Relaxed structures: Sr2ZnNBi

Films of Sr2ZnNBi with (010) faces were cut to different thicknesses. Each has the bulk's composition, and bare surfaces. Indices refer to the conventional cell of the ordered crystal (P21/m). The in-plane lattice was held at the bulk's, and all atoms relaxed.

Sr2ZnNBi (P21/m), relaxed in r2SCAN+D3(BJ)-ATM:
{"group": "P2_1/m", "cell": {"a": 7.149, "b": 4.234, "c": 8.888, "beta": 108.72}, "sites": [["Bi", "2e", 0.3139, 0.25, 0.6969], ["N", "2e", 0.1662, 0.25, 0.1668], ["Sr", "2e", 0.1926, 0.75, 0.3652], ["Sr", "2e", 0.1933, 0.75, 0.9688], ["Zn", "2e", 0.4453, 0.25, 0.2377]]}

The (010) surface of Sr2ZnNBi (P21/m), 4.2 Å film, relaxed in HSE06:
10
Lattice="8.9467 -0.0009 0 -2.3146 6.8369 0 0 0 15.1047" pbc="T T F"
Sr 3.831 4.722 6.035
Bi 4.784 1.113 6.438
Sr -0.874 6.537 6.663
N 5.849 5.407 6.894
Zn 6.677 3.794 7.299
Zn -0.045 3.042 7.806
N 0.783 1.429 8.211
Sr 7.506 0.299 8.442
Bi 1.848 5.723 8.667
Sr 2.802 2.114 9.069

The (010) surface of Sr2ZnNBi (P21/m), 4.2 Å film, relaxed in PBEsol:
10
Lattice="8.8422 0.0001 0 -2.2868 6.7455 0 0 0 15.1047" pbc="T T F"
Sr 3.782 4.64 6.05
Bi 4.796 1.166 6.501
Sr -0.873 6.428 6.633
N 5.778 5.328 6.942
Zn 6.574 3.693 7.323
Zn -0.018 3.052 7.782
N 0.778 1.417 8.163
Sr 7.428 0.318 8.471
Bi 1.76 5.579 8.604
Sr 2.774 2.106 9.054

The (010) surface of Sr2ZnNBi (P21/m), 4.2 Å film, relaxed in r2SCAN:
10
Lattice="8.958 0.0006 0 -2.3164 6.7985 0 0 0 15.1047" pbc="T T F"
Sr 3.841 4.669 6.031
Bi 4.812 1.136 6.456
Sr -0.87 6.493 6.651
N 5.862 5.366 6.906
Zn 6.699 3.763 7.304
Zn -0.057 3.036 7.801
N 0.78 1.433 8.199
Sr 7.512 0.306 8.454
Bi 1.83 5.663 8.648
Sr 2.801 2.13 9.073

The (010) surface of Sr2ZnNBi (P21/m), 4.2 Å film, relaxed in r2SCAN+D3(BJ)-ATM:
10
Lattice="8.8891 0.0021 0 -2.2974 6.771 0 0 0 15.1047" pbc="T T F"
Sr 3.794 4.65 6.02
Bi 4.78 1.138 6.455
Sr -0.862 6.474 6.638
N 5.81 5.346 6.899
Zn 6.639 3.741 7.3
Zn -0.047 3.032 7.805
N 0.782 1.427 8.206
Sr 7.454 0.299 8.466
Bi 1.812 5.635 8.65
Sr 2.798 2.123 9.085

The (010) surface of Sr2ZnNBi (P21/m), 6.3 Å film, relaxed in HSE06:
15
Lattice="8.9467 -0.0009 0 -2.3146 6.8369 0 0 0 17.2092" pbc="T T F"
Bi 4.766 2.825 5.96
Zn 1.872 2.607 6.316
Sr -1.644 5.614 6.565
Sr 3.607 5.998 6.694
N 1.057 1.02 6.902
Bi 1.1 4.593 8.386
Sr 2.951 1.097 8.515
Zn 5.022 3.866 8.515
Sr -0.488 1.529 8.748
N 5.219 5.847 8.669
N 1.258 0.831 10.414
Sr -1.641 5.427 10.444
Sr 3.526 5.802 10.468
Bi 5.055 2.641 11.154
Zn 2.492 1.821 11.32

The (010) surface of Sr2ZnNBi (P21/m), 6.3 Å film, relaxed in PBEsol:
15
Lattice="8.8422 0.0001 0 -2.2868 6.7455 0 0 0 17.2092" pbc="T T F"
Bi 4.712 2.779 5.984
Zn 1.851 2.591 6.351
Sr -1.636 5.497 6.605
Sr 3.567 5.921 6.696
N 1.046 0.996 6.91
Bi 1.118 4.508 8.411
Sr 2.936 1.088 8.513
Zn 4.954 3.811 8.522
Sr -0.515 1.519 8.732
N 5.178 5.778 8.66
N 1.224 0.831 10.386
Sr -1.625 5.336 10.435
Sr 3.491 5.737 10.467
Bi 5.003 2.614 11.125
Zn 2.453 1.83 11.272

The (010) surface of Sr2ZnNBi (P21/m), 6.3 Å film, relaxed in r2SCAN:
15
Lattice="8.958 0.0006 0 -2.3164 6.7985 0 0 0 17.2092" pbc="T T F"
Bi 4.765 2.804 5.971
Zn 1.804 2.656 6.366
Sr -1.654 5.576 6.544
Sr 3.613 5.972 6.688
N 1.031 1.035 6.899
Bi 1.079 4.594 8.37
Sr 2.959 1.128 8.492
Zn 5.069 3.848 8.499
N 5.241 5.81 8.683
Sr -0.512 1.527 8.768
N 1.275 0.836 10.419
Sr -1.64 5.38 10.452
Sr 3.52 5.725 10.477
Bi 5.098 2.586 11.126
Zn 2.554 1.759 11.314

The (010) surface of Sr2ZnNBi (P21/m), 6.3 Å film, relaxed in r2SCAN+D3(BJ)-ATM:
15
Lattice="8.8891 0.0021 0 -2.2974 6.771 0 0 0 17.2092" pbc="T T F"
Bi 4.748 2.783 5.975
Zn 1.797 2.642 6.359
Sr -1.635 5.541 6.547
Sr 3.587 5.955 6.685
N 1.015 1.029 6.895
Bi 1.079 4.57 8.379
Sr 2.935 1.127 8.496
Zn 5.031 3.829 8.502
N 5.201 5.788 8.682
Sr 8.358 1.527 8.762
N 1.252 0.844 10.42
Sr -1.623 5.357 10.453
Sr 3.49 5.707 10.482
Bi 5.076 2.572 11.122
Zn 2.529 1.77 11.311

The (010) surface of Sr2ZnNBi (P21/m), 8.4 Å film, relaxed in HSE06:
20
Lattice="8.9467 -0.0009 0 -2.3146 6.8369 0 0 0 19.3134" pbc="T T F"
Bi 5.527 2.368 6.297
Zn 1.061 2.691 6.553
Sr -1.569 5.504 6.614
Sr 3.744 5.628 6.746
N 1.058 0.935 7.028
Bi 1.1 4.626 8.413
Sr 2.91 1.287 8.592
Zn 5.49 3.755 8.558
N 5.401 5.671 8.563
Sr 8.171 1.279 8.665
Sr -1.538 5.557 10.649
N 1.232 1.165 10.75
Sr 3.723 5.549 10.721
Zn 1.143 3.081 10.756
Bi 5.533 2.209 10.9
N 5.575 5.901 12.285
Sr 2.889 1.208 12.567
Sr 8.202 1.332 12.699
Zn 5.572 4.145 12.761
Bi 1.106 4.467 13.016

The (010) surface of Sr2ZnNBi (P21/m), 8.4 Å film, relaxed in PBEsol:
20
Lattice="8.8422 0.0001 0 -2.2868 6.7455 0 0 0 19.3134" pbc="T T F"
Bi 5.439 2.315 6.331
Zn 1.09 2.677 6.591
Sr -1.539 5.402 6.636
Sr 3.692 5.524 6.749
N 1.059 0.921 7.043
Bi 1.089 4.579 8.461
Sr 2.889 1.28 8.626
Zn 5.428 3.701 8.569
N 5.35 5.602 8.564
Sr 8.072 1.284 8.663
N 1.206 1.143 10.75
Zn 1.128 3.045 10.744
Sr -1.516 5.461 10.651
Sr 3.667 5.465 10.688
Bi 5.467 2.166 10.853
N 5.497 5.824 12.27
Sr 2.864 1.222 12.564
Sr 8.095 1.344 12.677
Zn 5.466 4.068 12.722
Bi 1.117 4.431 12.982

The (010) surface of Sr2ZnNBi (P21/m), 8.4 Å film, relaxed in r2SCAN:
20
Lattice="8.958 0.0006 0 -2.3164 6.7985 0 0 0 19.3134" pbc="T T F"
Bi 5.534 2.339 6.312
Zn 1.068 2.703 6.576
Sr -1.557 5.458 6.602
Sr 3.748 5.57 6.731
N 1.062 0.946 7.015
Bi 1.103 4.617 8.438
Sr 2.92 1.303 8.597
Zn 5.51 3.731 8.554
N 5.422 5.635 8.565
Sr 8.178 1.289 8.663
N 1.221 1.164 10.748
Sr -1.536 5.51 10.651
Sr 3.722 5.496 10.716
Zn 1.133 3.068 10.759
Bi 5.54 2.182 10.875
N 5.581 5.853 12.299
Sr 2.895 1.229 12.582
Sr 8.199 1.341 12.711
Zn 5.575 4.096 12.737
Bi 1.109 4.46 13.002

The (010) surface of Sr2ZnNBi (P21/m), 8.4 Å film, relaxed in r2SCAN+D3(BJ)-ATM:
20
Lattice="8.8891 0.0021 0 -2.2974 6.771 0 0 0 19.3134" pbc="T T F"
Bi 5.488 2.33 6.311
Zn 1.068 2.701 6.58
Sr -1.54 5.434 6.599
Sr 3.714 5.554 6.729
N 1.057 0.944 7.014
Bi 1.093 4.603 8.448
Sr 2.905 1.298 8.604
Zn 5.466 3.715 8.555
N 5.378 5.616 8.569
Sr 8.113 1.29 8.666
Sr -1.521 5.483 10.648
N 1.214 1.157 10.744
Sr 3.687 5.475 10.709
Zn 1.127 3.058 10.758
Bi 5.499 2.17 10.865
N 5.535 5.829 12.3
Sr 2.878 1.219 12.584
Sr 8.133 1.339 12.714
Zn 5.524 4.072 12.733
Bi 1.104 4.442 13.003
